Relaxed structures: Fm-3m TaN(100) on P213 RhSi(100)

9 cells of TaN(100) on 4 of RhSi(100), with [01-1] along [010]; the film is strained by +0.5% and +0.5% in the plane and +0.1% along its normal. The learned potential PET-MAD placed the film on the substrate, for up to three pairs of terminations. DFT then relaxed up to 6 Å on each side of the interface, with the rest of the substrate held and the rest of the film rigid, and the same atoms of each slab alone.

The strained slab of Fm-3m TaN(100) alone (54 N and 54 Ta atoms), relaxed in r2SCAN+rVV10:
108
Lattice="9.3552 0 0 0 9.3552 0 0 0 25.6" pbc="T T F"
N 2.082 1.842 7.016
N 5.199 1.838 7.019
N 8.317 1.84 7.016
N 2.081 4.957 7.018
N 5.198 4.959 7.015
N 8.318 4.961 7.016
N 2.08 8.077 7.014
N 5.2 8.079 7.015
N 8.318 8.075 7.018
Ta 0.531 0.285 7.409
Ta 3.641 0.277 7.409
Ta 6.764 0.285 7.407
Ta 0.523 3.397 7.409
Ta 3.646 3.404 7.407
Ta 6.767 3.403 7.409
Ta 0.526 6.523 7.407
Ta 3.648 6.521 7.409
Ta 6.758 6.514 7.409
Ta 2.014 1.829 9.332
Ta 5.132 1.824 9.332
Ta 8.245 1.826 9.333
Ta 2.014 4.942 9.332
Ta 5.127 4.945 9.333
Ta 8.252 4.948 9.332
Ta 2.009 8.063 9.333
Ta 5.134 8.067 9.332
Ta 8.25 8.061 9.332
N 0.451 0.271 9.556
N 3.569 0.268 9.556
N 6.691 0.267 9.556
N 0.45 3.386 9.557
N 3.572 3.385 9.556
N 6.688 3.389 9.557
N 0.454 6.503 9.555
N 3.57 6.507 9.556
N 6.687 6.504 9.556
N 2.089 1.858 11.532
N 5.205 1.86 11.534
N 8.325 1.858 11.533
N 2.086 4.979 11.534
N 5.207 4.976 11.533
N 8.326 4.976 11.532
N 2.088 8.095 11.533
N 5.207 8.095 11.532
N 8.323 8.097 11.534
Ta 0.553 0.303 11.865
Ta 3.671 0.301 11.866
Ta 6.785 0.308 11.866
Ta 0.553 3.42 11.866
Ta 3.667 3.426 11.866
Ta 6.789 3.422 11.865
Ta 0.549 6.545 11.866
Ta 3.671 6.54 11.865
Ta 6.79 6.538 11.866
Ta 1.725 1.724 13.817
Ta 4.843 1.724 13.817
Ta 7.961 1.724 13.817
Ta 1.725 4.842 13.817
Ta 4.843 4.842 13.817
Ta 7.961 4.842 13.817
Ta 1.725 7.961 13.817
Ta 4.843 7.961 13.817
Ta 7.961 7.961 13.817
N 0.156 0.166 14.011
N 3.275 0.166 14.011
N 6.393 0.166 14.011
N 0.156 3.284 14.011
N 3.275 3.284 14.011
N 6.393 3.284 14.011
N 0.156 6.403 14.011
N 3.275 6.403 14.011
N 6.393 6.403 14.011
N 1.805 1.734 16.018
N 4.924 1.734 16.018
N 8.042 1.734 16.018
N 1.805 4.853 16.018
N 4.924 4.853 16.018
N 8.042 4.853 16.018
N 1.805 7.971 16.018
N 4.924 7.971 16.018
N 8.042 7.971 16.018
Ta 0.245 0.171 16.265
Ta 3.364 0.171 16.265
Ta 6.482 0.171 16.265
Ta 0.245 3.289 16.265
Ta 3.364 3.289 16.265
Ta 6.482 3.289 16.265
Ta 0.245 6.407 16.265
Ta 3.364 6.407 16.265
Ta 6.482 6.407 16.265
Ta 1.728 1.702 18.186
Ta 4.846 1.702 18.186
Ta 7.965 1.702 18.186
Ta 1.728 4.821 18.186
Ta 4.846 4.821 18.186
Ta 7.965 4.821 18.186
Ta 1.728 7.939 18.186
Ta 4.846 7.939 18.186
Ta 7.965 7.939 18.186
N 0.172 0.147 18.543
N 3.29 0.147 18.543
N 6.409 0.147 18.543
N 0.172 3.265 18.543
N 3.29 3.265 18.543
N 6.409 3.265 18.543
N 0.172 6.384 18.543
N 3.29 6.384 18.543
N 6.409 6.384 18.543
